Relaxed structures: amorphous SiO2/HfO2 with an oxide layer of 50% Ga and 50% Ho

Each slab has the added oxide between SiO2 below and HfO2 above. Learned potentials melted, quenched and relaxed it. DFT then relaxed only its middle, for up to 12 steps.

A slab (Ga4Hf24Ho4O108Si24), relaxed in r2SCAN:
164
Lattice="10.5 0 0 0 10.5 0 0 0 29" pbc="T T F"
O 5.556 5.339 5.309
O 2.915 6.08 5.336
O 3.831 10.454 5.349
O 4.749 7.971 5.43
O 6.627 9.704 5.453
O 1.243 9.675 5.584
Si 4.431 6.442 5.815
O 7.293 3.114 5.862
O 9.223 9.119 5.852
Si 5.069 9.499 5.889
O 1.045 4.351 5.97
O 0.517 7.113 5.968
Si 2.395 0.167 6.147
O 1.891 1.73 6.202
Si 1.555 5.878 6.226
O 9.864 2.401 6.273
Si 6.113 4.17 6.308
Si 0.204 8.68 6.36
Si 7.862 9.688 6.529
Si 0.844 2.901 6.706
Si 8.362 2.306 6.839
O 4.822 3.277 6.78
O 8.015 0.734 7.018
O 4.457 6.346 7.429
O 5.171 9.845 7.488
O 6.718 4.893 7.647
O 2.683 10.059 7.634
O 7.599 8.615 7.745
O 1.917 5.953 7.807
O 0.293 8.938 7.967
O 8.348 3.036 8.31
O 0.941 3.118 8.32
Si 4.509 2.993 8.36
Si 3.371 5.82 8.492
Si 4.021 10.445 8.469
O 3.85 1.557 8.559
Si 7.117 3.914 8.89
O 3.652 4.265 8.909
O 5.892 2.915 9.193
Si 7.714 8.409 9.335
O 8.194 6.906 9.609
Si 0.021 9.049 9.551
Si 0.878 3.288 9.899
O 3.381 6.615 9.86
O 8.943 9.378 9.863
O 4.088 9.871 9.969
O 0.453 7.613 10.141
O 6.325 8.694 10.069
O 0.839 10.301 10.213
O 7.599 4.585 10.281
O 0.887 4.842 10.268
O 2.076 2.322 10.553
O 10.226 2.274 10.588
Si 0.929 1.201 11.01
Si 8.045 6.014 10.975
Si 0.529 6.262 11.025
Si 5.076 9.093 11.033
Si 3.397 6.541 11.486
O 9.565 5.947 11.65
O 4.235 7.904 11.767
O 1.818 6.534 11.993
O 7.014 6.642 11.986
O 5.743 2.721 12.077
O 4.017 5.203 12.111
O 5.709 10.053 12.164
Ho 7.029 1.237 12.407
Ga 4.22 3.471 12.427
O 1.061 0.955 12.593
O 3.061 2.517 13.427
O 3.282 10.206 13.414
Si 2.4 1.051 13.604
Ga 6.896 7.276 13.734
O 8.4 8.387 13.924
O 8.345 1.902 14.073
Ga 5.012 9.878 14.246
O 6.178 0.834 14.44
O 0.585 7.796 14.375
O 5.458 8.163 14.374
O 7.016 5.69 14.578
Si 9.62 8.283 14.938
O 1.661 0.827 15.021
Ho 10.163 1.525 15.268
Si 7.213 1.761 15.297
Ho 2.217 9.03 15.3
Ho 0.741 5.765 15.574
O 9.886 9.745 15.698
O 6.564 3.121 15.811
O 10.175 3.642 15.831
O 2.655 6.837 15.887
O 4.084 10.139 15.886
O 9.461 6.987 15.984
Ga 6.689 4.912 16.073
O 8.086 1.138 16.539
O 5.33 5.173 17.426
O 7.994 5.172 17.501
O 2.549 8.824 17.499
O 10.342 1.565 17.615
O 2.692 1.674 17.64
O 2.762 4.883 17.622
Hf 3.743 6.874 17.574
Hf 9.428 3.552 17.739
O 0.106 5.324 17.695
O 7.918 8.544 17.663
O 5.222 1.619 17.761
O 5.078 8.47 17.766
Hf 9.191 10.198 17.795
Hf 3.975 10.376 17.845
O 10.447 8.563 17.881
Hf 3.866 3.255 18.098
Hf 9.174 6.937 18.06
O 7.753 3.166 18.944
Hf 1.313 1.559 19.167
Hf 6.548 1.59 19.232
Hf 1.442 5.121 19.247
Hf 6.545 5.155 19.176
O 2.509 6.898 19.189
Hf 6.495 8.552 19.155
Hf 1.387 8.673 19.229
O 7.726 10.492 19.169
O 2.495 10.4 19.441
O 10.488 3.431 19.507
O 7.719 6.801 19.485
O 2.517 3.3 19.584
O 5.23 3.446 19.646
O 5.215 6.717 19.621
O 5.23 10.296 19.636
O 10.439 10.391 19.605
O 10.496 6.802 19.716
O 1.111 1.593 21.309
O 6.361 1.593 21.307
O 1.113 5.093 21.311
O 6.362 5.094 21.309
O 1.115 8.588 21.314
O 6.363 8.591 21.31
O 3.835 1.601 21.503
O 9.084 1.592 21.501
O 3.833 5.103 21.505
O 9.085 5.096 21.505
O 3.835 8.598 21.504
O 9.086 8.592 21.504
Hf 10.2 3.344 21.792
Hf 4.949 3.352 21.791
Hf 4.952 6.85 21.793
Hf 10.204 6.844 21.796
Hf 4.95 10.349 21.791
Hf 10.2 10.343 21.792
Hf 2.364 1.599 22.893
Hf 7.612 1.592 22.892
Hf 2.364 5.099 22.897
Hf 7.615 5.093 22.894
Hf 2.367 8.597 22.898
Hf 7.616 8.592 22.894
O 1.068 3.349 23.267
O 6.318 3.347 23.265
O 8.76 3.341 23.315
O 3.511 3.351 23.317
O 1.073 6.844 23.272
O 6.323 6.845 23.267
O 8.764 6.845 23.322
O 3.516 6.851 23.324
O 1.069 10.349 23.266
O 6.317 10.347 23.265
O 8.76 10.343 23.316
O 3.51 10.35 23.316

A slab (Ga4Hf24Ho4O108Si24), relaxed in r2SCAN:
164
Lattice="10.5 0 0 0 10.5 0 0 0 29" pbc="T T F"
O 7.792 6.409 5.348
O 9.318 0.576 5.461
O 4.4 3.028 5.538
O 6.5 4.325 5.501
O 5.131 6.697 5.456
O 0.735 9.336 5.485
O 9.634 3.344 5.632
O 1.735 3.892 5.723
O 2.828 7.731 5.745
O 7.236 1.981 5.786
O 10.344 5.91 5.839
Si 6.416 5.857 5.922
Si 8.843 1.992 6.121
Si 5.953 2.95 6.103
O 9.013 8.357 6.101
Si 0.259 4.372 6.242
Si 9.833 9.723 6.198
Si 9.035 6.769 6.303
Si 2.049 9.017 6.343
Si 3.193 3.701 6.451
O 2.794 10.474 6.45
Si 3.943 6.858 6.558
O 3.531 5.275 6.932
O 3.059 2.506 7.573
O 6.294 5.914 7.552
O 9.304 1.963 7.69
O 5.747 2.725 7.692
Si 2.815 0.906 7.803
O 4.352 7.884 7.795
O 1.593 8.544 7.825
O 9.842 10.011 7.798
O 0.318 4.396 7.869
O 8.743 6.346 7.876
Si 10.226 0.905 8.524
O 1.346 0.961 8.494
O 3.918 0.04 8.688
Si 7.461 5.685 8.654
O 7.516 4.09 8.971
Si 4.265 8.938 9.049
Si 6.171 3.116 9.183
Si 1.011 5.182 9.191
Si 1.595 7.819 9.297
O 2.265 4.32 9.798
O 5.666 8.863 9.8
O 4.796 3.636 9.876
O 3.056 8.247 9.926
O 9.733 1.34 9.97
O 7.302 6.472 10.043
O 6.688 1.895 10.103
O 10.359 5.14 10.337
O 0.572 8.607 10.309
Si 3.353 3.468 10.689
O 8.685 9.525 10.759
Ga 6.967 9.121 10.963
O 2.881 1.988 11.129
Si 10.114 9.252 11.441
Si 9.704 1.591 11.535
Si 7.286 6.116 11.625
Si 6.698 1.62 11.699
O 6.145 0.089 11.905
O 10.319 3.027 11.945
Si 10.062 4.662 11.856
O 0.152 0.302 12.033
O 5.949 5.357 11.999
O 3.668 4.209 12.125
O 8.517 5.177 12.087
O 8.239 1.58 12.194
O 7.234 7.647 12.269
O 5.903 2.754 12.534
Si 5.143 4.201 12.798
O 10.067 8.376 12.769
Ho 2.325 0.903 12.918
O 0.488 5.282 12.982
O 3.022 9.292 13.082
Ga 8.517 8.175 13.739
Ho 5.262 9.743 13.774
O 4.106 1.069 14.052
Ga 2.885 7.903 14.162
O 5.051 4.648 14.335
O 7.431 9.523 14.262
Ga 0.022 6.01 14.57
O 1.771 6.797 14.935
O 8.991 6.881 14.859
O 4.541 7.942 14.976
O 9.683 0.807 15.359
O 1.867 1.098 15.428
O 7.648 4.401 15.847
O 5.428 10.238 15.899
Ho 7.721 0.193 16.074
Hf 3.988 1.175 16.064
O 0.35 4.914 16.059
O 5.341 2.543 16.161
Hf 5.729 4.47 16.183
Si 0.465 0.983 16.274
Hf 1.984 5.887 16.874
Hf 5.089 8.317 16.923
O 3.59 4.667 17.113
Ho 9.189 3.879 17.197
O 5.965 6.448 17.21
O 7.759 2.035 17.33
O 3.211 7.519 17.323
O 7.149 8.947 17.336
O 0.231 2.2 17.398
O 0.555 10.268 17.398
O 0.581 7.384 17.531
O 3.713 9.945 17.704
O 3.384 2.091 17.883
Hf 1.896 8.909 18.167
O 6.529 4.042 18.343
O 8.796 5.498 18.667
O 1.549 5.177 18.764
Hf 3.321 3.898 18.987
O 8.787 0.243 19.093
O 5.91 0.288 19.125
Hf 7.084 2.079 19.146
Hf 6.733 6.056 19.071
Hf 0.161 1.197 19.219
Hf 10.452 6.557 19.244
Hf 7.386 9.326 19.244
Hf 3.826 0.812 19.333
O 1.887 0.029 19.523
O 5.813 7.908 19.52
O 5.015 5.104 19.567
O 8.962 2.701 19.716
O 8.81 7.882 19.734
O 5.02 2.542 19.775
O 1.843 2.649 19.792
O 1.573 7.862 19.792
O 0.08 1.295 21.373
O 3.577 1.296 21.372
O 7.078 1.296 21.374
O 0.08 6.546 21.364
O 3.581 6.547 21.364
O 7.082 6.547 21.366
O 0.08 3.822 21.562
O 3.577 3.822 21.56
O 7.079 3.823 21.562
O 0.08 9.073 21.562
O 3.585 9.075 21.561
O 7.083 9.076 21.559
Hf 1.832 7.959 21.845
Hf 5.333 7.959 21.846
Hf 8.83 7.958 21.848
Hf 1.828 2.704 21.855
Hf 5.328 2.707 21.852
Hf 8.828 2.707 21.854
Hf 0.081 5.294 22.95
Hf 3.579 5.295 22.948
Hf 7.08 5.295 22.95
Hf 0.081 0.042 22.956
Hf 3.583 0.042 22.955
Hf 7.082 0.043 22.956
O 1.828 1.335 23.331
O 5.325 1.339 23.328
O 8.832 1.337 23.328
O 1.829 6.587 23.317
O 5.33 6.59 23.32
O 8.833 6.588 23.322
O 1.83 4.145 23.379
O 5.328 4.149 23.374
O 8.829 4.147 23.377
O 1.833 9.393 23.375
O 5.335 9.396 23.377
O 8.828 9.394 23.38

A slab (Ga4Hf24Ho4O108Si24), relaxed in r2SCAN:
164
Lattice="10.5 0 0 0 10.5 0 0 0 29" pbc="T T F"
O 3.676 7.601 5.273
O 3.082 10.198 5.407
O 5.307 5.463 5.489
O 2.122 2.226 5.57
O 2.661 4.949 5.564
O 0.123 4.007 5.765
O 5.762 9.239 5.78
Si 3.829 6.07 5.87
O 0.396 0.261 5.998
O 7.866 4.524 6.022
O 7.292 7.121 6.013
Si 4.127 9.036 5.952
Si 1.979 0.696 6.146
O 8.884 2.026 6.123
Si 1.704 3.715 6.127
O 8.358 9.813 6.077
Si 9.169 3.607 6.447
Si 6.698 5.622 6.369
Si 7.172 8.71 6.446
Si 9.377 0.523 6.575
O 3.804 6.419 7.453
O 4.008 9.13 7.569
O 2.336 0.606 7.74
O 1.901 3.538 7.729
O 6.119 5.39 7.921
O 9.402 3.874 8.032
O 7.287 8.563 8.08
O 9.405 0.626 8.202
O 8.967 6.445 8.316
Si 4.685 5.792 8.644
Si 3.455 10.267 8.564
Si 9.754 5.168 8.937
O 0.86 5.498 8.989
Si 8.414 7.812 8.991
O 9.762 8.688 9.041
O 4.608 0.813 9.087
Si 2.085 4.454 9.079
O 3.671 4.69 9.23
Si 9.912 10.236 9.447
O 0.951 0.093 9.742
O 4.867 7.018 9.697
O 3.205 9.251 9.861
Si 4.445 1.58 10.518
O 9.566 4.588 10.454
O 7.815 7.436 10.471
O 5.118 3.05 10.56
O 1.768 4.059 10.661
Si 3.899 7.967 10.658
O 2.831 1.579 10.892
O 9.153 10.365 10.882
Si 1.324 1.035 10.997
O 0.166 2.19 10.954
O 6.695 5.167 11.247
Si 0.22 3.765 11.257
O 2.891 6.948 11.366
O 5.194 0.755 11.645
Si 5.889 3.842 11.787
Si 7.515 6.475 11.775
O 4.861 8.665 11.793
O 0.908 0.168 12.311
O 7.005 2.858 12.367
Si 9.828 10.242 12.365
O 9.013 6.241 12.46
Ho 2.599 5.258 12.621
Si 5.084 10.015 12.654
O 0.411 4.141 12.782
O 4.704 4.29 12.854
O 9.645 8.703 12.928
O 6.699 7.085 13.041
O 9 0.598 13.413
Si 9.92 7.152 13.437
O 6.448 10.124 13.505
O 0.963 6.668 13.599
O 3.775 10.281 13.582
Hf 7.407 1.816 13.979
Ga 5.582 6.605 14.425
O 2.466 3.851 14.508
O 3.696 6.402 14.491
O 1.534 9.109 14.56
O 5.584 2.16 14.748
Ho 7.968 9.148 14.695
O 8.399 3.399 14.842
Si 2.84 10.015 14.861
Hf 4.395 3.66 15.022
Ho 0.327 3.923 14.978
O 9.307 7.26 14.96
O 5.941 5.002 15.341
Hf 2.032 7.326 15.322
O 6.307 7.949 15.49
O 7.877 0.561 15.667
O 2.599 0.878 15.693
O 3.597 8.842 15.789
O 0.809 5.743 16.111
Ga 7.447 4.236 16.176
Ga 5.243 8.853 16.599
O 10.119 3.131 16.887
O 3.97 3.189 17.004
Hf 9.81 6.872 17.035
Ga 7.103 1.168 17.136
O 1.127 8.026 17.14
O 8.314 5.41 17.32
O 6.758 2.94 17.375
O 8.692 8.546 17.449
O 5.696 10.494 17.369
Hf 2.999 1.454 17.575
O 2.905 10.065 18.206
O 5.138 5.386 18.256
O 5.075 8.199 18.263
O 8.555 0.838 18.444
Hf 10.029 2.307 18.537
O 1.439 2.042 18.576
Hf 5.17 3.515 18.833
O 4.516 1.536 19.033
O 10.126 6.341 18.967
Hf 1.819 8.523 18.968
O 2.698 6.698 19.099
Hf 8.621 9.47 19.16
Ho 1.602 4.911 19.333
Hf 4.918 10.089 19.348
Hf 8.288 5.395 19.471
Hf 4.918 6.745 19.577
O 10.091 3.826 19.812
O 6.97 6.745 19.808
O 10.494 9.114 19.793
O 3.448 3.946 19.898
O 6.937 3.863 19.88
O 6.781 9.446 19.906
O 3.568 8.774 20.086
O 1.612 5.187 21.562
O 5.115 5.189 21.563
O 8.604 5.188 21.565
O 1.61 10.435 21.557
O 5.111 10.438 21.552
O 8.601 10.437 21.554
O 1.615 2.658 21.75
O 5.112 2.661 21.756
O 8.61 2.661 21.753
O 1.614 7.908 21.753
O 5.116 7.907 21.756
O 8.612 7.907 21.753
Hf 3.363 3.774 22.044
Hf 6.861 3.777 22.047
Hf 10.363 3.774 22.042
Hf 3.365 9.021 22.037
Hf 6.863 9.023 22.037
Hf 10.362 9.022 22.038
Hf 1.613 1.185 23.14
Hf 5.111 1.183 23.14
Hf 8.609 1.187 23.139
Hf 1.614 6.437 23.145
Hf 5.115 6.436 23.15
Hf 8.612 6.438 23.149
O 3.363 5.14 23.519
O 6.86 5.141 23.527
O 10.364 5.14 23.517
O 3.365 10.388 23.51
O 6.858 10.39 23.511
O 10.355 10.39 23.51
O 3.36 2.33 23.569
O 6.861 2.332 23.57
O 10.364 2.331 23.562
O 3.364 7.582 23.567
O 6.866 7.585 23.572
O 10.363 7.583 23.568

A slab (Ga4Hf24Ho4O108Si24), relaxed in r2SCAN:
164
Lattice="10.5 0 0 0 10.5 0 0 0 29" pbc="T T F"
O 2.317 4.683 5.171
O 10.159 4.002 5.333
O 4.77 3.497 5.364
O 4.715 6.122 5.442
O 7.372 3.883 5.723
Si 3.841 4.795 5.763
O 1.594 2.268 5.945
Si 1.159 3.825 5.96
O 6.919 7.622 5.975
O 6.469 1.469 6.197
Si 6.066 3.047 6.247
O 2.811 0.039 6.317
Si 8.874 3.632 6.285
O 8.157 9.908 6.318
Si 5.41 7.195 6.452
O 4.389 8.449 6.52
O 8.982 2.022 6.578
O 9.612 7.793 6.732
Si 7.846 0.887 6.874
Si 8.081 8.376 6.859
Si 2.26 1.358 7.094
Si 3.17 9.232 7.21
O 3.602 4.779 7.362
O 1.856 8.238 7.377
O 1.033 4.197 7.546
O 8.996 4.578 7.608
O 5.712 3.369 7.819
O 3.384 2.216 7.906
Si 0.318 7.854 7.853
O 5.585 6.609 7.967
O 1.217 0.791 8.196
Si 4.162 3.597 8.305
O 7.567 8.204 8.418
O 7.768 0.681 8.46
Si 10.361 4.846 8.46
O 0.245 6.421 8.626
O 3.718 9.927 8.587
O 10.392 9.069 8.829
Si 6.224 7.533 9.141
Si 0.79 10.291 9.427
Si 8.478 0.856 9.948
O 4.217 3.69 9.908
O 10.093 4.23 9.923
O 5.017 8.329 9.924
Si 3.764 9.494 10.147
O 10.088 0.66 10.155
O 6.861 6.464 10.158
O 2.039 9.634 10.301
O 8.172 2.453 10.533
O 7.539 0.013 10.901
O 4.356 0.088 11.13
Si 9.084 3.713 11.08
Si 3.7 3.792 11.447
Ho 5.969 1.26 11.526
O 2.126 3.425 11.502
Si 7.423 6.364 11.64
O 8.121 4.879 11.704
O 3.93 5.321 11.879
O 8.398 7.601 11.963
O 3.609 7.865 12.22
O 10.081 3.202 12.282
O 4.563 2.825 12.427
O 0.891 5.558 12.531
Si 1.02 3.995 12.573
O 6.145 6.541 12.648
Si 4.522 6.615 12.626
O 0.224 8.739 12.556
Si 9.231 8.528 12.995
Ho 1.678 7.375 13.24
O 8.594 10.013 13.385
O 6.249 0.898 13.683
O 1.433 3.388 14.03
O 4.098 6.395 14.236
Si 7.561 0.262 14.375
O 9.113 7.715 14.433
O 2.421 0.794 14.561
Ho 4.316 2.038 14.557
Ho 0.307 1.539 14.72
O 8.45 1.469 15.089
O 1.637 8.434 15.154
O 1.046 5.938 15.484
Si 4.671 6.975 15.619
O 7.149 9.68 15.561
O 3.451 3.602 15.834
Ga 1.722 4.283 15.764
O 6.309 6.798 15.801
O 4.316 8.52 15.929
O 5.958 2.926 15.959
Hf 7.96 7.89 15.966
Hf 2.653 9.98 15.966
O 4.517 0.492 16.194
O 0.41 2.962 16.318
O 0.454 10.487 16.323
Ga 0.715 7.422 16.446
Ga 7.552 2.291 16.518
O 4.21 6.025 16.896
Ga 4.828 3.939 17.046
O 9.491 7.671 17.307
Hf 5.617 10.038 17.486
O 7.302 0.8 17.691
O 8.511 3.314 17.682
O 2.372 0.779 17.788
O 1.679 4.664 17.816
O 1.646 8.434 17.821
O 6.997 8.278 17.883
O 6.249 4.846 18.012
Hf 0.09 3.423 18.238
Hf 5.571 6.741 18.34
Hf 0.625 10.292 18.267
O 4.51 8.553 18.542
O 4.048 3.293 18.706
O 10.102 1.523 18.875
O 4.933 0.605 19.011
O 9.687 4.906 19.192
Hf 7.8 4.478 19.301
Hf 3.288 1.445 19.392
Hf 2.765 4.741 19.448
Hf 8.312 8.211 19.438
O 9.589 9.677 19.439
Hf 8.22 0.987 19.471
Hf 2.816 8.046 19.485
O 4.16 6.27 19.622
O 7.129 6.46 19.849
O 1.69 2.971 19.905
O 1.978 9.926 19.945
O 7.206 2.705 19.997
O 1.665 6.447 19.985
O 7.14 9.776 19.974
O 2.978 1.115 21.595
O 8.23 1.108 21.603
O 2.977 4.616 21.599
O 8.227 4.614 21.602
O 2.972 8.124 21.597
O 8.224 8.113 21.601
O 0.453 1.116 21.79
O 5.704 1.114 21.796
O 0.451 4.617 21.791
O 5.704 4.615 21.796
O 0.448 8.117 21.791
O 5.699 8.115 21.793
Hf 1.569 2.866 22.08
Hf 6.819 2.864 22.089
Hf 1.565 6.368 22.081
Hf 6.816 6.367 22.087
Hf 1.568 9.866 22.079
Hf 6.817 9.864 22.086
Hf 4.232 1.113 23.18
Hf 9.487 1.112 23.182
Hf 4.232 4.614 23.183
Hf 9.484 4.614 23.184
Hf 4.229 8.116 23.181
Hf 9.482 8.115 23.183
O 0.133 2.863 23.604
O 2.94 2.867 23.552
O 5.38 2.864 23.609
O 8.193 2.866 23.558
O 0.13 6.365 23.606
O 2.937 6.37 23.552
O 5.377 6.365 23.609
O 8.19 6.367 23.557
O 0.132 9.865 23.606
O 2.939 9.871 23.553
O 5.38 9.863 23.609
O 8.19 9.864 23.559

A slab (Ga4Hf24Ho4O108Si24), relaxed in r2SCAN:
164
Lattice="10.5 0 0 0 10.5 0 0 0 29" pbc="T T F"
O 1.498 8.148 5.21
O 4.139 8.991 5.34
O 9.318 9.075 5.312
O 3.448 6.298 5.63
O 6.758 9.815 5.579
Si 2.994 7.885 5.813
Si 0.307 8.926 6.001
O 0.81 10.486 6.104
Si 8.231 9.89 6.238
Si 5.265 9.789 6.266
O 5.073 0.924 6.44
O 8.931 0.849 6.63
O 4.364 3.748 6.671
O 0.397 2.699 6.882
Si 3.603 5.219 6.891
Si 0.012 1.104 6.993
Si 4.455 2.186 7.277
O 2.082 4.79 7.321
O 2.825 8.132 7.421
O 10.45 8.149 7.42
O 2.952 1.601 7.476
O 5.263 8.869 7.643
O 8.076 9.159 7.671
Si 1.056 3.74 7.991
O 4.382 6.175 7.999
O 8.307 6.559 8.091
Si 9.045 8.014 8.249
Si 4.171 7.804 8.279
O 0.596 0.721 8.491
O 5.297 2.321 8.676
Si 2.056 1.378 8.809
O 6.665 4.502 8.791
O 10.365 4.466 8.798
O 1.792 2.928 9.203
Si 7.522 5.772 9.282
Si 5.804 3.478 9.709
O 9.204 8.378 9.805
O 2.82 0.502 9.91
O 4.178 7.958 9.9
O 6.486 6.765 10.001
Si 10.185 5.105 10.265
O 4.448 4.096 10.399
O 8.592 5.314 10.407
O 0.417 6.553 10.438
Si 5.385 7.509 10.892
O 6.766 3.124 10.979
Si 10.155 7.872 11.009
O 4.983 0.687 11.434
Si 3.391 0.787 11.403
O 0.281 4.179 11.434
O 0.673 9.055 11.366
O 6.176 8.756 11.566
O 2.969 2.304 11.772
Si 3.825 3.666 11.84
O 4.945 6.528 12.142
O 9.193 7.521 12.269
O 2.743 4.698 12.454
O 2.632 10.348 12.48
Si 6.682 3.305 12.624
Ga 7.618 8.24 12.558
Si 1.143 4.555 12.748
Si 1.117 9.805 12.729
Ga 6.127 0.321 12.757
O 5.055 3.466 12.888
O 7.191 1.852 13.196
O 0.084 0.38 13.276
O 7.482 4.463 13.389
O 0.757 5.953 13.421
O 7.713 9.885 13.397
O 0.793 3.325 13.782
Si 5.055 6.737 13.754
O 1.302 8.614 13.841
O 6.556 7.43 14.004
O 3.809 7.668 14.17
O 5.283 10.317 14.309
Ho 9.044 1.125 14.444
O 5.085 5.503 14.82
Si 2.475 8.234 14.858
Ga 0.243 6.469 15.053
Ho 7.72 5.305 15.348
Hf 6.822 9.293 15.282
Si 0.636 3.572 15.375
O 10.05 4.796 15.645
O 9.191 7.21 15.626
Ga 3.958 4.349 15.701
O 2.12 4.078 15.899
O 1.741 7.203 15.935
O 2.821 9.422 15.866
O 8.633 9.986 15.871
Ho 4.15 0.724 16.019
O 10.317 2.323 16.014
O 4.998 2.852 16
O 7.785 3.113 16.179
O 6.897 7.816 16.678
O 5.975 10.304 16.771
O 2.427 1.653 16.949
Hf 9.128 8.426 17.278
O 4.046 4.604 17.611
O 7.366 4.984 17.649
Hf 9.109 3.101 17.663
Hf 5.945 3.405 17.779
O 4.144 7.499 17.786
Hf 2.392 8.512 17.782
O 0.42 9.328 17.836
O 3.891 9.973 18.023
Hf 2.455 3.158 18.107
O 0.502 4.018 18.085
Hf 5.729 8.746 18.159
O 7.76 9.357 18.411
O 9.608 1.407 18.636
O 4.48 2.284 18.716
O 7.315 2.256 18.666
O 9.323 6.84 18.693
O 1.825 6.909 18.883
Ho 4.069 5.966 19.35
Hf 0.558 0.236 19.414
Hf 0.485 5.543 19.432
Hf 7.773 0.472 19.503
Hf 7.55 5.86 19.462
O 6.105 7.234 19.519
Hf 3.815 0.664 19.578
O 2.015 1.706 19.569
O 5.888 4.54 19.777
O 2.3 4.518 19.933
O 9.173 4.492 19.927
O 2.272 9.601 19.886
O 5.785 10.164 19.865
O 9.396 9.86 20.112
O 0.556 0.435 21.603
O 4.041 0.428 21.598
O 7.561 0.43 21.603
O 0.557 5.684 21.598
O 4.057 5.681 21.601
O 7.539 5.683 21.603
O 0.551 3.161 21.801
O 4.05 3.151 21.784
O 7.545 3.157 21.791
O 0.556 8.408 21.79
O 4.054 8.404 21.792
O 7.557 8.408 21.8
Hf 2.304 4.275 22.082
Hf 5.796 4.277 22.086
Hf 9.298 4.272 22.083
Hf 2.304 9.525 22.084
Hf 5.803 9.518 22.082
Hf 9.307 9.526 22.089
Hf 0.552 1.689 23.187
Hf 4.048 1.688 23.179
Hf 7.548 1.691 23.181
Hf 0.556 6.941 23.181
Hf 4.053 6.937 23.185
Hf 7.552 6.936 23.187
O 5.798 0.397 23.545
O 9.301 5.647 23.549
O 2.3 0.397 23.559
O 9.306 0.398 23.561
O 2.305 2.839 23.61
O 5.795 2.837 23.61
O 9.294 2.838 23.609
O 2.305 5.647 23.553
O 5.798 5.645 23.564
O 2.303 8.089 23.611
O 5.802 8.087 23.612
O 9.308 8.087 23.613

A slab (Ga4Hf24Ho4O108Si24), relaxed in r2SCAN:
164
Lattice="10.5 0 0 0 10.5 0 0 0 29" pbc="T T F"
O 9.98 6.447 5.225
O 8.835 9.25 5.245
O 1.002 4.284 5.571
O 8.344 1.584 5.652
Si 9.176 7.733 5.863
O 4.013 0.08 6.026
O 3.7 4.014 5.988
O 8.813 4.104 5.966
O 5.351 8.254 6.019
O 2.123 1.965 6.092
Si 10.143 5.045 6.065
O 7.734 7.048 6.055
Si 8.335 0.041 6.174
O 6.27 3.27 6.237
Si 2.203 3.553 6.397
Si 7.845 2.907 6.487
O 1.362 9.98 6.45
O 6.756 10.362 6.514
O 5.545 5.747 6.607
Si 5.262 9.753 6.643
Si 2.582 0.539 6.679
Si 6.294 7.138 6.736
Si 5.084 4.227 6.805
O 10.095 8.07 7.16
O 9.394 0.018 7.429
Si 0.196 9.522 7.515
O 10.331 5.324 7.668
O 1.98 3.914 7.985
O 7.871 2.614 8.102
O 4.989 9.603 8.23
O 2.798 0.661 8.278
O 6.611 7.559 8.284
O 4.756 4.007 8.374
Si 0.583 4.335 8.714
O 10.26 2.956 8.887
O 0.914 9.46 8.964
Si 5.926 8.688 9.223
Si 8.767 2.74 9.432
Si 1.957 0.083 9.548
O 7.177 9.505 9.841
Si 4.721 3.66 9.943
O 0.977 5.114 10.078
O 8.421 1.393 10.196
O 1.134 1.112 10.443
O 8.636 4.032 10.423
O 4.953 8.079 10.427
O 6.226 3.561 10.506
O 6.984 6.213 10.544
O 3.003 9.798 10.499
O 4.008 2.325 10.621
O 4.018 4.941 10.657
Si 8.076 10.454 10.793
O 2.302 7.295 10.912
Si 7.284 4.695 11.011
Si 3.485 8.403 11.122
O 9.53 9.848 11.211
Si 1.331 6.027 11.359
Ga 0.377 0.648 12.021
O 7.187 0.107 12.111
O 0.002 6.351 12.215
Ga 6.393 6.772 12.191
Si 3.892 2.1 12.256
Si 3.821 4.997 12.265
O 2.236 5.252 12.511
O 7.096 4.943 12.621
Ho 9.604 8.238 12.631
O 2.535 1.35 12.732
O 3.749 8.7 12.706
O 9.753 1.861 12.774
O 4.163 3.566 12.924
O 4.679 6.242 12.862
O 4.97 1.111 12.963
O 7.494 7.89 13.076
O 0.993 9.728 13.131
Si 6.475 0.706 13.441
Ga 2.835 10.169 13.435
O 7.28 2.054 13.919
Si 8.882 2.369 14.014
O 8.973 3.937 14.379
O 9.494 9.033 14.633
O 6.424 10.147 14.656
Ho 7.073 5.063 14.797
Ho 0.211 5.303 14.797
O 1.442 7.212 14.788
Ho 3.779 7.368 14.775
O 1.119 3.323 14.908
O 2.94 9.401 15.107
O 5.986 7.257 15.17
O 8.756 6.54 15.34
Hf 7.582 8.562 15.284
O 9.489 1.574 15.364
Hf 0.86 8.992 15.404
Si 0.522 2.153 15.781
O 5.025 5.045 15.777
O 1.354 0.776 16.077
O 8.017 9.9 16.846
O 0.025 5.23 16.998
O 3.877 7.427 17.038
O 0.099 8.108 17.057
O 7.159 2.492 17.179
O 7.428 5.158 17.187
Hf 5.573 6.284 17.188
O 0.116 2.584 17.316
O 7.228 7.646 17.252
O 3.765 2.053 17.46
Hf 9.061 6.475 17.46
Hf 8.833 1.155 17.59
Ga 2.102 1.129 17.815
Hf 5.66 1.248 17.785
O 5.169 9.844 18.104
O 2.289 9.896 18.314
O 10.293 0.201 18.48
Hf 0.27 4.016 18.744
O 2.114 4.794 18.693
O 5.313 4.843 18.659
Hf 3.709 8.48 18.71
O 7.311 0.486 18.824
Hf 7.321 3.88 18.789
Hf 7.123 9.006 18.754
Hf 3.668 3.67 18.854
Hf 0.419 8.909 18.874
O 9.03 5.125 19.095
O 8.915 2.56 19.233
O 9.014 7.936 19.187
O 1.936 2.307 19.278
O 5.522 2.434 19.349
O 5.539 7.635 19.305
O 1.972 7.639 19.372
O 0.23 3.643 20.95
O 3.729 3.642 20.953
O 7.233 3.647 20.956
O 0.235 8.893 20.962
O 3.744 8.896 20.961
O 7.239 8.898 20.966
O 0.235 1.119 21.144
O 0.235 6.372 21.149
O 3.735 6.373 21.148
O 3.735 1.12 21.151
O 7.235 1.123 21.157
O 7.235 6.373 21.155
Hf 1.984 2.237 21.435
Hf 5.484 2.238 21.442
Hf 8.986 2.238 21.438
Hf 1.986 7.488 21.443
Hf 5.486 7.489 21.447
Hf 8.986 7.492 21.448
Hf 0.233 4.902 22.533
Hf 3.731 4.902 22.535
Hf 7.233 4.903 22.54
Hf 0.237 10.156 22.54
Hf 3.736 10.154 22.542
Hf 7.237 10.155 22.547
O 1.982 3.613 22.903
O 5.482 3.612 22.909
O 8.984 3.614 22.907
O 1.988 8.864 22.912
O 5.487 8.866 22.917
O 8.987 8.865 22.92
O 1.983 0.806 22.966
O 5.483 0.805 22.971
O 8.99 0.806 22.968
O 1.984 6.052 22.964
O 5.481 6.052 22.971
O 8.986 6.053 22.968
